Relaxed structures from a DFT study of a Si dangling bond (backed by one Ge, one O and one Si) near the interface of SiO2 on Si0.5Ge0.5(001) strained to Si

They can include metastable forms and reference structures, such as a clean host or a free molecule. Learned potentials proposed many of the starting structures, and made any amorphous part.

A reaction's end (Ge44H7O69Si89, net moment 1 μB), relaxed in HSE06:
209
Lattice="10.8886 0 0 0 10.8886 0 0.5626 0.159 30.5215" pbc="T T T"
O 2.861 8.133 0.149
O 8.35 2.649 0.282
Si 1.689 7.062 0.604
Si 3.941 9.282 0.643
Si 1.47 1.248 0.749
Si 4.425 4.121 0.67
Si 7.26 1.522 0.78
Si 9.415 3.782 0.819
Si 7.557 7.358 0.775
Si 9.201 9.135 0.787
Si 2.838 5.401 1.896
Ge 5.651 8.212 1.944
Si 8.32 5.488 2.023
Ge 0.167 8.217 2.006
Ge 0.135 2.643 2.119
Ge 5.733 2.779 2.096
Si 2.834 10.807 2.064
Si 8.279 10.819 2.137
Ge 4.228 6.766 3.329
Ge 4.223 1.366 3.389
Si 1.552 4.076 3.391
Ge 9.642 1.284 3.537
Si 7.03 4.159 3.502
Ge 9.722 6.779 3.453
Si 1.507 9.517 3.488
Si 6.888 9.542 3.498
Si 2.89 2.756 4.798
Si 2.899 8.154 4.784
Si 8.313 8.185 4.807
Si 8.343 2.765 4.863
Ge 0.19 5.379 4.86
Ge 5.564 5.429 4.855
Ge 0.146 10.816 4.929
Ge 5.544 10.884 4.892
Ge 1.554 1.375 6.236
Si 4.197 4.073 6.247
Ge 1.586 6.791 6.236
Ge 6.985 6.818 6.241
Si 4.168 9.501 6.244
Ge 6.984 1.387 6.252
Si 9.678 4.06 6.271
Si 9.617 9.485 6.275
Si 8.313 5.4 7.628
Ge 0.16 8.164 7.638
Si 2.847 10.846 7.637
Ge 0.168 2.735 7.679
Ge 5.597 2.765 7.658
Si 2.881 5.402 7.663
Ge 5.589 8.205 7.652
Si 8.3 10.858 7.654
Ge 4.19 1.353 9.018
Ge 9.659 6.765 9.034
Si 1.517 9.52 9.05
Ge 9.64 1.342 9.075
Si 1.556 4.07 9.069
Si 6.994 4.088 9.062
Ge 4.211 6.8 9.072
Si 6.959 9.545 9.064
Si 8.308 8.165 10.397
Si 2.897 2.736 10.452
Si 8.309 2.75 10.476
Ge 5.613 5.41 10.476
Ge 11.04 5.381 10.457
Si 2.857 8.204 10.455
Ge 11.032 10.834 10.48
Ge 5.559 10.888 10.453
Si 9.601 9.476 11.818
Ge 1.57 1.348 11.855
Ge 6.917 1.401 11.882
Si 4.227 4.066 11.868
Si 9.665 4.064 11.881
Ge 1.544 6.777 11.852
Ge 7.014 6.811 11.869
Si 4.17 9.569 11.855
Ge 10.96 8.115 13.214
Ge 5.586 8.241 13.193
Si 8.224 10.796 13.171
Ge 11.073 2.724 13.255
Si 2.917 5.407 13.252
Si 8.345 5.411 13.284
Si 2.87 10.881 13.324
Ge 5.561 2.791 13.377
Ge 9.611 1.244 14.493
Si 1.595 4.07 14.642
Ge 4.271 6.846 14.62
Si 1.464 9.442 14.558
Si 7.021 4.147 14.737
Si 6.913 9.535 14.664
Ge 4.171 1.389 14.825
Ge 9.638 6.776 14.758
Si 8.376 2.654 15.947
Si 10.934 10.716 15.856
Si 2.807 8.162 15.963
Ge 11.133 5.38 16.073
Ge 5.819 5.708 16.116
Si 8.25 8.227 16.074
Si 3.014 2.989 16.213
Ge 5.619 10.879 16.173
O 1.071 0.869 16.592
Si 10.077 3.606 17.222
Si 4.231 4.592 17.347
Si 9.43 9.743 17.348
Si 7.321 1.163 17.405
Si 1.833 6.569 17.38
Si 3.979 9.596 17.356
Si 0.795 2.003 17.714
O 2.287 2.651 17.698
Ge 6.935 7.18 17.777
O 3.07 5.626 17.894
O 8.415 10.925 17.892
H 3.062 10.552 18.034
O 5.023 3.964 18.622
H 9.638 4.01 18.568
O 6.821 2.013 18.703
O 1.108 7.194 18.693
O 9.997 8.942 18.662
Si 5.328 8.554 18.899
O 11.204 1.235 19.051
Si 6.33 3.399 19.374
O 7.548 4.476 19.418
Si 10.639 7.66 19.422
O 9.599 6.407 19.457
Si 8.019 6.025 19.646
O 5.922 9.846 19.739
O 4.742 7.533 20.048
Si 10.926 1.244 20.637
O 5.858 3.094 20.871
O 11.053 8.142 20.906
O 9.341 1.186 21.013
O 0.679 2.604 21.189
O 7.753 6.336 21.229
Si 5.643 10.402 21.238
O 0.708 10.778 21.232
O 4.659 0.787 21.313
O 3.27 2.968 21.509
Si 4.728 2.346 21.739
Si 4.566 7.668 21.655
O 7.05 10.88 21.841
O 1.607 4.957 21.92
Si 10.941 9.437 21.863
O 3.049 7.259 22.021
Si 8.602 0.243 22.116
Si 1.8 3.34 22.075
O 4.936 9.196 22.065
O 9.362 9.707 22.116
O 5.536 6.676 22.469
Si 7.037 6.128 22.671
Si 2.333 6.067 22.843
O 7.013 4.573 23.136
O 5.222 2.558 23.266
O 0.789 9.155 23.259
O 8.739 0.93 23.562
O 1.554 2.806 23.575
O 3.467 5.249 23.653
O 7.733 6.999 23.846
O 1.317 6.684 23.925
Si 6.226 3.522 24.094
H 2.019 3.197 24.319
Si 0.67 8.068 24.441
O 10.029 7.777 24.783
O 7.225 2.574 24.928
Si 8.091 1.213 25.003
O 5.373 4.383 25.167
Si 3.941 5.113 25.179
Si 8.583 7.252 25.197
O 7.17 10.83 25.448
O 1.408 8.627 25.741
O 2.809 4.164 25.853
O 4.047 6.566 25.856
O 9.32 1.461 26.02
O 8.696 5.845 26.001
O 7.951 8.398 26.16
O 5.437 8.824 26.236
H 2.868 10.607 26.334
Si 6.87 9.573 26.433
O 0.774 2.688 26.644
Si 4.539 7.661 26.941
Si 2.162 9.453 26.901
Si 10.163 2.267 27.126
Si 2.02 3.588 27.136
O 9.386 3.659 27.452
Si 8.958 5.227 27.472
O 3.244 8.414 27.557
O 6.897 10.189 27.938
O 3.052 2.675 27.981
O 5.257 4.147 27.961
O 1.531 4.843 28.011
O 1.072 9.982 27.973
O 5.385 6.831 28.055
O 10.143 6.121 28.161
O 5.326 1.442 28.266
O 7.584 5.353 28.309
O 10.351 1.228 28.36
Si 4.545 2.821 28.581
Si 6.009 5.44 28.612
Si 6.132 0.24 29.012
Si 11.409 5.58 29.027
Si 11.111 10.848 29.037
O 1.379 6.706 29.817
O 10.06 9.862 29.781
O 5.091 10.207 29.843
H 7.822 7.262 29.87
O 7.208 0.935 29.988
O 10.75 4.521 30.04
O 1.223 0.508 30.174
O 4.48 3.078 30.178
O 5.775 5.359 30.219
H 2.22 3.756 30.395
H 2.355 4.491 30.434

A reaction's end (Ge44H7O69Si89, net moment 1 μB), relaxed in HSE06:
209
Lattice="10.8886 0 0 0 10.8886 0 0.5626 0.159 30.5215" pbc="T T T"
O 2.855 8.189 0.122
O 8.377 2.666 0.285
Si 1.679 7.116 0.543
Si 4.46 4.106 0.599
H 1.699 4.311 0.565
Si 3.935 9.332 0.621
Si 1.342 1.24 0.719
Si 7.281 1.538 0.775
Si 7.521 7.341 0.778
Si 9.156 9.105 0.76
Si 9.429 3.801 0.855
Si 2.548 5.13 1.529
Ge 5.614 8.21 1.921
Si 8.305 5.494 2.038
Ge 0.151 8.231 1.979
Si 2.811 10.867 2.022
Ge 5.739 2.795 2.082
Si 8.264 10.804 2.122
Ge 0.106 2.636 2.178
Ge 4.21 6.78 3.34
Ge 4.217 1.387 3.37
Si 1.538 4.074 3.42
Ge 9.722 6.792 3.443
Si 1.492 9.552 3.448
Ge 9.606 1.263 3.545
Si 7.02 4.163 3.508
Si 6.866 9.532 3.488
Si 2.895 2.765 4.805
Si 2.869 8.181 4.765
Si 8.305 8.189 4.797
Si 8.326 2.76 4.865
Ge 0.182 5.397 4.864
Ge 5.546 5.431 4.854
Ge 0.134 10.815 4.926
Ge 5.529 10.89 4.873
Ge 1.545 1.382 6.229
Ge 1.571 6.816 6.232
Ge 6.979 6.827 6.237
Si 4.155 9.515 6.234
Ge 6.964 1.387 6.252
Si 4.189 4.081 6.258
Si 9.669 4.064 6.263
Si 9.606 9.488 6.275
Si 8.304 5.401 7.625
Ge 0.143 8.171 7.644
Ge 5.574 8.213 7.641
Si 2.834 10.855 7.635
Si 8.287 10.862 7.65
Ge 0.16 2.741 7.673
Ge 5.586 2.767 7.663
Si 2.867 5.419 7.658
Ge 4.177 1.358 9.021
Ge 9.646 6.766 9.035
Si 1.506 9.528 9.049
Ge 9.631 1.348 9.07
Si 1.545 4.08 9.063
Si 6.986 4.092 9.062
Ge 4.202 6.808 9.069
Si 6.947 9.548 9.059
Si 8.296 8.168 10.396
Si 2.885 2.746 10.45
Si 8.302 2.753 10.474
Ge 5.604 5.415 10.473
Ge 11.03 5.384 10.458
Si 2.848 8.21 10.453
Ge 11.021 10.841 10.478
Ge 5.549 10.891 10.451
Ge 1.536 6.782 11.85
Si 9.591 9.479 11.816
Ge 1.559 1.355 11.854
Ge 6.91 1.403 11.88
Si 4.219 4.071 11.866
Si 9.656 4.067 11.882
Ge 7.004 6.814 11.869
Si 4.161 9.573 11.855
Ge 10.952 8.119 13.211
Ge 5.577 8.244 13.194
Si 8.216 10.799 13.171
Ge 11.064 2.727 13.257
Si 2.909 5.412 13.25
Si 8.337 5.413 13.283
Si 2.86 10.886 13.322
Ge 5.553 2.794 13.374
Ge 9.603 1.245 14.497
Si 1.588 4.073 14.641
Ge 4.263 6.849 14.621
Si 1.456 9.445 14.556
Si 7.014 4.148 14.737
Si 6.906 9.536 14.664
Ge 4.164 1.391 14.823
Ge 9.632 6.778 14.757
Si 10.928 10.717 15.859
Si 8.367 2.655 15.951
Si 2.799 8.165 15.963
Ge 11.126 5.381 16.074
Ge 5.813 5.71 16.114
Si 8.246 8.229 16.073
Si 3.009 2.993 16.209
Ge 5.612 10.88 16.172
O 1.067 0.868 16.593
Si 10.072 3.605 17.223
Si 4.225 4.595 17.344
Si 7.313 1.163 17.408
Si 1.826 6.572 17.381
Si 3.976 9.595 17.357
Si 9.425 9.743 17.352
Si 0.794 2.003 17.715
O 2.285 2.655 17.694
Ge 6.936 7.175 17.775
O 3.064 5.629 17.892
O 8.409 10.926 17.893
H 3.061 10.548 18.042
O 5.015 3.962 18.618
H 9.638 4.01 18.571
O 6.808 2.008 18.707
O 1.102 7.197 18.695
O 9.99 8.943 18.667
Si 5.33 8.548 18.894
O 11.214 1.237 19.056
Si 6.319 3.397 19.374
O 7.542 4.468 19.411
Si 10.635 7.662 19.428
O 9.596 6.407 19.461
Si 8.017 6.015 19.647
O 5.93 9.838 19.732
O 4.749 7.525 20.043
Si 10.933 1.241 20.641
O 5.843 3.1 20.871
O 11.053 8.142 20.911
O 9.346 1.177 21.006
O 0.68 2.6 21.203
O 7.754 6.311 21.233
Si 5.65 10.395 21.231
O 0.715 10.775 21.237
O 4.663 0.778 21.298
O 3.267 2.954 21.543
Si 4.729 2.332 21.744
Si 4.573 7.661 21.651
O 7.056 10.872 21.836
O 1.605 4.957 21.929
Si 10.949 9.435 21.873
O 3.054 7.256 22.013
Si 8.607 0.241 22.116
Si 1.794 3.34 22.095
O 4.945 9.188 22.059
O 9.372 9.707 22.13
O 5.539 6.665 22.465
Si 7.034 6.106 22.673
Si 2.342 6.067 22.843
O 7.004 4.552 23.145
O 5.245 2.515 23.267
O 0.805 9.154 23.267
O 8.743 0.942 23.553
O 1.532 2.821 23.597
O 3.48 5.24 23.64
O 7.732 6.971 23.848
O 1.354 6.694 23.946
Si 6.228 3.493 24.104
H 1.969 3.239 24.343
Si 0.681 8.069 24.452
O 10.035 7.758 24.753
O 7.236 2.56 24.95
Si 8.123 1.209 25.01
O 5.349 4.34 25.165
Si 3.943 5.118 25.17
Si 8.602 7.218 25.188
O 7.228 10.811 25.464
O 4.096 6.579 25.821
O 1.375 8.636 25.775
O 2.767 4.238 25.862
O 9.373 1.454 26.002
O 8.741 5.804 25.977
O 7.971 8.354 26.163
O 5.464 8.841 26.234
Si 6.915 9.55 26.44
H 2.845 10.606 26.368
O 0.812 2.685 26.699
Si 4.572 7.665 26.92
Si 2.16 9.439 26.934
Si 10.196 2.238 27.14
Si 2.08 3.571 27.163
O 9.395 3.615 27.467
Si 9.013 5.195 27.452
O 3.266 8.396 27.541
O 3.189 2.631 27.861
O 5.363 4.151 27.902
O 5.43 6.833 28.025
O 6.962 10.142 27.955
O 10.244 6.049 28.096
O 1.109 9.952 28.055
O 5.45 1.43 28.18
O 1.658 4.751 28.17
O 7.657 5.388 28.304
O 10.364 1.179 28.362
Si 4.664 2.807 28.492
Si 6.075 5.452 28.58
Si 6.196 0.234 28.991
Si 0.583 5.573 29.048
Si 11.046 10.771 29.073
O 1.367 6.807 29.74
O 9.945 9.76 29.711
O 5.117 10.248 29.828
H 7.805 7.242 29.872
O 7.254 0.942 29.977
O 4.596 3.053 30.088
O 10.801 4.576 30.114
O 5.821 5.365 30.184
H 2.557 2.282 30.277
O 0.993 0.363 30.363

A reaction's end (Ge44H7O69Si89, net moment 1 μB), relaxed in r2SCAN:
209
Lattice="10.8886 0 0 0 10.8886 0 0.5626 0.159 30.5215" pbc="T T T"
O 2.853 8.137 0.132
O 8.351 2.649 0.258
Si 1.681 7.065 0.591
Si 3.935 9.287 0.629
Si 1.469 1.255 0.741
Si 4.423 4.115 0.674
Si 7.257 1.525 0.768
Si 9.419 3.782 0.798
Si 7.546 7.357 0.752
Si 9.191 9.132 0.772
Si 2.83 5.4 1.889
Ge 5.646 8.215 1.931
Si 8.322 5.489 2.002
Ge 0.163 8.222 1.993
Ge 0.133 2.648 2.109
Ge 5.74 2.782 2.094
Si 2.84 10.818 2.056
Si 8.278 10.821 2.125
Ge 4.226 6.768 3.32
Ge 4.228 1.37 3.386
Si 1.545 4.079 3.388
Ge 9.72 6.781 3.441
Ge 9.643 1.286 3.527
Si 7.036 4.163 3.495
Si 1.505 9.523 3.476
Si 6.886 9.543 3.488
Si 2.89 2.757 4.794
Ge 5.566 5.433 4.848
Si 2.897 8.157 4.776
Si 8.312 8.185 4.801
Si 8.347 2.766 4.859
Ge 0.185 5.385 4.856
Ge 0.147 10.82 4.922
Ge 5.547 10.885 4.889
Ge 1.554 1.377 6.233
Ge 6.986 1.389 6.25
Si 4.201 4.075 6.243
Ge 1.584 6.796 6.231
Ge 6.984 6.82 6.237
Si 4.169 9.503 6.24
Si 9.68 4.062 6.271
Si 9.62 9.487 6.27
Si 8.313 5.404 7.629
Ge 0.161 8.167 7.639
Si 2.847 10.85 7.637
Ge 0.171 2.737 7.679
Ge 5.598 2.766 7.658
Si 2.881 5.406 7.66
Ge 5.59 8.207 7.651
Si 8.302 10.86 7.653
Ge 4.191 1.355 9.02
Ge 9.66 6.767 9.036
Ge 9.644 1.343 9.076
Si 1.557 4.072 9.07
Si 6.993 4.091 9.066
Ge 4.213 6.801 9.071
Si 1.518 9.523 9.053
Si 6.96 9.546 9.065
Si 8.31 8.166 10.402
Si 2.899 2.738 10.457
Si 8.313 2.751 10.479
Ge 5.613 5.412 10.482
Ge 11.041 5.381 10.46
Si 2.861 8.204 10.459
Ge 11.033 10.837 10.486
Ge 5.559 10.889 10.456
Si 9.604 9.478 11.826
Ge 1.571 1.352 11.863
Ge 6.92 1.402 11.882
Si 4.23 4.068 11.877
Si 9.67 4.064 11.89
Ge 1.546 6.777 11.854
Ge 7.016 6.812 11.875
Si 4.176 9.568 11.863
Ge 10.964 8.113 13.218
Ge 5.593 8.242 13.205
Si 8.225 10.802 13.179
Ge 11.077 2.725 13.269
Si 2.916 5.409 13.261
Si 8.349 5.413 13.294
Si 2.872 10.883 13.331
Ge 5.568 2.792 13.383
Ge 9.61 1.245 14.506
Ge 4.275 6.846 14.629
Si 1.464 9.439 14.562
Si 1.598 4.072 14.661
Si 6.919 9.538 14.677
Ge 4.178 1.392 14.831
Si 7.027 4.146 14.75
Ge 9.646 6.776 14.769
Si 10.939 10.717 15.864
Si 8.382 2.655 15.97
Si 2.809 8.163 15.97
Ge 11.134 5.381 16.099
Ge 5.821 5.707 16.128
Si 8.268 8.234 16.087
Si 3.028 2.99 16.227
Ge 5.623 10.884 16.185
O 1.086 0.886 16.571
Si 10.085 3.604 17.252
Si 7.323 1.162 17.425
Si 4.24 4.595 17.366
Si 1.839 6.575 17.397
Si 3.978 9.601 17.363
Si 9.445 9.749 17.374
Si 0.808 1.996 17.72
O 2.303 2.647 17.718
Ge 6.942 7.186 17.78
O 3.076 5.629 17.915
O 8.419 10.924 17.921
H 3.06 10.555 18.046
O 5.023 3.967 18.65
H 9.655 3.992 18.607
O 6.822 2.006 18.73
O 1.124 7.205 18.717
O 10.007 8.957 18.699
Si 5.332 8.554 18.898
O 11.219 1.19 19.04
Si 6.337 3.401 19.393
O 7.557 4.479 19.426
Si 10.648 7.66 19.444
O 9.607 6.405 19.458
Si 8.022 6.032 19.648
O 5.932 9.846 19.743
O 4.74 7.528 20.044
Si 10.937 1.222 20.628
O 5.879 3.098 20.898
O 11.053 8.12 20.94
O 9.348 1.167 20.999
O 0.69 2.591 21.165
O 7.753 6.354 21.231
Si 5.648 10.399 21.246
O 0.718 10.762 21.244
O 4.666 0.788 21.324
O 3.282 2.973 21.504
Si 4.558 7.661 21.653
Si 4.737 2.349 21.753
O 1.604 4.953 21.901
Si 10.949 9.425 21.889
O 7.054 10.876 21.855
O 3.036 7.262 22.021
Si 8.609 0.243 22.122
Si 1.803 3.335 22.06
O 4.94 9.187 22.068
O 9.37 9.703 22.147
O 5.516 6.65 22.463
Si 7.028 6.128 22.669
Si 2.327 6.057 22.836
O 7.031 4.569 23.132
O 5.219 2.564 23.288
O 0.804 9.147 23.286
O 8.748 0.959 23.557
O 1.549 2.802 23.562
O 3.465 5.235 23.644
O 7.7 7.013 23.849
O 1.31 6.66 23.929
Si 6.236 3.532 24.104
H 2.033 3.178 24.304
Si 0.664 8.043 24.453
O 10.015 7.759 24.769
O 7.23 2.583 24.948
Si 8.092 1.216 25.003
O 5.394 4.418 25.168
Si 3.942 5.115 25.174
Si 8.566 7.247 25.196
O 7.167 10.823 25.422
O 2.829 4.139 25.846
O 1.389 8.578 25.773
O 4.018 6.572 25.855
O 9.316 1.441 26.034
O 8.67 5.832 25.992
O 7.95 8.395 26.17
O 5.429 8.825 26.216
H 2.844 10.588 26.296
Si 6.864 9.573 26.42
O 0.768 2.686 26.629
Si 4.532 7.667 26.934
Si 2.152 9.444 26.9
Si 10.16 2.267 27.128
Si 2.013 3.589 27.126
O 9.38 3.658 27.449
Si 8.941 5.224 27.468
O 3.248 8.428 27.571
O 6.894 10.196 27.923
O 3.023 2.676 28.003
O 5.221 4.157 27.955
O 1.516 4.868 27.966
O 5.386 6.84 28.047
O 1.071 9.995 27.971
O 5.313 1.445 28.241
O 10.12 6.132 28.155
O 7.569 5.336 28.31
O 10.356 1.245 28.379
Si 4.529 2.819 28.581
Si 5.992 5.442 28.608
Si 6.122 0.246 28.994
Si 11.399 5.59 29.005
Si 11.103 10.849 29.041
O 1.369 6.716 29.797
H 7.803 7.271 29.845
O 10.039 9.855 29.759
O 5.079 10.208 29.821
O 7.198 0.944 29.972
O 10.761 4.507 30.013
O 1.207 0.482 30.201
O 4.498 3.057 30.184
O 5.758 5.364 30.218
H 2.219 3.761 30.33
H 2.397 4.485 30.328

A reaction's end (Ge44H7O69Si89, net moment 1 μB), relaxed in r2SCAN:
209
Lattice="10.8886 0 0 0 10.8886 0 0.5626 0.159 30.5215" pbc="T T T"
O 2.844 8.202 0.101
O 8.376 2.667 0.263
Si 1.671 7.125 0.532
Si 4.457 4.099 0.599
H 1.732 4.334 0.556
Si 3.931 9.34 0.606
Si 1.332 1.252 0.713
Si 7.281 1.54 0.766
Si 9.427 3.804 0.839
Si 7.505 7.344 0.76
Si 9.144 9.102 0.75
Si 2.563 5.156 1.544
Ge 5.602 8.213 1.914
Si 8.3 5.498 2.021
Ge 0.144 8.236 1.97
Si 2.815 10.882 2.01
Ge 5.742 2.795 2.079
Si 8.263 10.806 2.117
Ge 0.094 2.641 2.172
Ge 4.191 6.768 3.313
Ge 4.219 1.39 3.368
Si 1.527 4.075 3.413
Ge 9.719 6.792 3.433
Si 1.49 9.559 3.434
Ge 9.604 1.264 3.543
Si 7.019 4.166 3.502
Si 6.862 9.534 3.481
Si 2.866 8.179 4.75
Si 2.892 2.769 4.799
Ge 5.54 5.441 4.841
Si 8.303 8.189 4.793
Si 8.323 2.76 4.864
Ge 0.176 5.4 4.861
Ge 0.136 10.818 4.922
Ge 5.528 10.89 4.872
Ge 1.544 1.385 6.225
Ge 1.567 6.82 6.226
Ge 6.976 6.829 6.233
Si 4.151 9.512 6.228
Ge 6.961 1.39 6.251
Si 4.191 4.086 6.25
Si 9.667 4.065 6.264
Si 9.608 9.49 6.271
Si 8.3 5.405 7.625
Ge 0.143 8.173 7.645
Ge 5.572 8.214 7.639
Si 2.833 10.856 7.633
Si 8.286 10.864 7.649
Ge 0.16 2.743 7.673
Ge 5.583 2.77 7.662
Si 2.865 5.424 7.652
Ge 4.176 1.359 9.021
Ge 9.645 6.768 9.036
Ge 9.632 1.349 9.07
Si 1.544 4.083 9.063
Si 6.982 4.094 9.065
Ge 4.202 6.809 9.067
Si 1.505 9.531 9.052
Si 6.945 9.549 9.059
Si 8.296 8.169 10.4
Si 2.885 2.747 10.454
Si 8.303 2.754 10.476
Ge 5.601 5.418 10.478
Ge 11.028 5.384 10.461
Si 2.85 8.21 10.456
Ge 11.021 10.844 10.483
Ge 5.547 10.892 10.453
Si 9.592 9.481 11.823
Ge 1.558 1.359 11.86
Ge 6.91 1.404 11.879
Si 4.219 4.073 11.874
Si 9.659 4.066 11.889
Ge 1.536 6.782 11.85
Ge 7.004 6.815 11.875
Si 4.165 9.572 11.862
Ge 10.954 8.117 13.215
Ge 5.583 8.246 13.205
Si 8.215 10.805 13.178
Ge 11.065 2.728 13.271
Si 2.906 5.414 13.259
Si 8.338 5.415 13.293
Si 2.861 10.889 13.328
Ge 5.559 2.795 13.379
Ge 9.6 1.246 14.509
Ge 4.266 6.85 14.629
Si 1.454 9.443 14.56
Si 1.588 4.076 14.658
Si 7.018 4.147 14.749
Si 6.911 9.539 14.677
Ge 4.17 1.394 14.828
Ge 9.639 6.778 14.766
Si 10.931 10.719 15.867
Si 8.371 2.657 15.973
Si 2.8 8.167 15.97
Ge 11.125 5.383 16.099
Ge 5.814 5.709 16.124
Si 8.264 8.235 16.085
Si 3.021 2.994 16.22
Ge 5.613 10.885 16.184
O 1.08 0.885 16.572
Si 10.079 3.603 17.253
Si 7.313 1.161 17.428
Si 4.232 4.598 17.361
Si 1.83 6.578 17.396
Si 3.974 9.599 17.364
Si 9.438 9.749 17.377
Si 0.806 1.997 17.721
O 2.299 2.651 17.712
Ge 6.943 7.18 17.776
O 3.068 5.631 17.912
O 8.411 10.925 17.921
H 3.058 10.551 18.055
O 5.013 3.965 18.642
H 9.655 3.992 18.61
O 6.807 2 18.734
O 1.117 7.208 18.717
O 9.999 8.957 18.704
Si 5.336 8.548 18.892
O 11.23 1.195 19.047
Si 6.324 3.399 19.391
O 7.549 4.471 19.415
Si 10.643 7.661 19.449
O 9.603 6.405 19.46
Si 8.019 6.022 19.647
O 5.941 9.838 19.734
O 4.75 7.519 20.039
Si 10.942 1.219 20.634
O 5.86 3.109 20.896
O 11.052 8.119 20.945
O 9.351 1.157 20.991
O 0.689 2.585 21.185
O 7.753 6.325 21.233
Si 5.654 10.394 21.236
O 0.723 10.758 21.249
O 4.67 0.782 21.302
O 3.275 2.958 21.538
Si 4.566 7.655 21.648
Si 4.736 2.336 21.756
O 7.059 10.869 21.85
O 1.599 4.954 21.914
Si 10.956 9.423 21.898
O 3.043 7.258 22.01
Si 8.613 0.24 22.12
Si 1.795 3.335 22.083
O 4.945 9.183 22.059
O 9.378 9.702 22.161
O 5.523 6.647 22.462
Si 7.026 6.104 22.672
Si 2.34 6.058 22.837
O 7.019 4.548 23.142
O 5.244 2.517 23.286
O 0.819 9.146 23.292
O 8.753 0.97 23.546
O 1.529 2.819 23.589
O 3.484 5.226 23.626
O 7.708 6.981 23.85
O 1.356 6.672 23.954
Si 6.238 3.498 24.113
H 1.978 3.232 24.333
Si 0.68 8.046 24.466
O 10.028 7.737 24.743
Si 8.128 1.21 25.009
O 7.242 2.565 24.968
O 5.367 4.366 25.168
Si 3.946 5.122 25.161
Si 8.59 7.208 25.187
O 7.234 10.801 25.442
O 4.078 6.589 25.812
O 1.36 8.596 25.806
O 2.778 4.228 25.852
O 9.376 1.436 26.011
O 8.721 5.785 25.967
O 7.974 8.344 26.173
O 5.462 8.845 26.22
H 2.827 10.588 26.345
Si 6.918 9.548 26.43
O 0.81 2.687 26.69
Si 4.572 7.67 26.914
Si 2.156 9.428 26.941
Si 10.197 2.235 27.144
Si 2.082 3.569 27.155
Si 9.006 5.189 27.447
O 9.388 3.608 27.469
O 3.274 8.401 27.555
O 3.183 2.62 27.857
O 5.346 4.157 27.896
O 6.972 10.145 27.944
O 5.437 6.839 28.016
O 10.241 6.05 28.079
O 1.115 9.955 28.067
O 5.456 1.433 28.161
O 1.668 4.761 28.156
O 7.655 5.379 28.31
O 10.371 1.189 28.378
Si 4.659 2.803 28.487
Si 6.07 5.453 28.577
Si 6.198 0.235 28.976
Si 0.584 5.577 29.032
Si 11.043 10.771 29.081
O 1.358 6.82 29.725
O 9.931 9.756 29.699
O 5.11 10.247 29.804
H 7.785 7.257 29.851
O 7.255 0.942 29.967
O 4.596 3.04 30.087
O 10.809 4.568 30.095
H 2.51 2.295 30.246
O 5.812 5.365 30.183
O 0.98 0.347 30.387
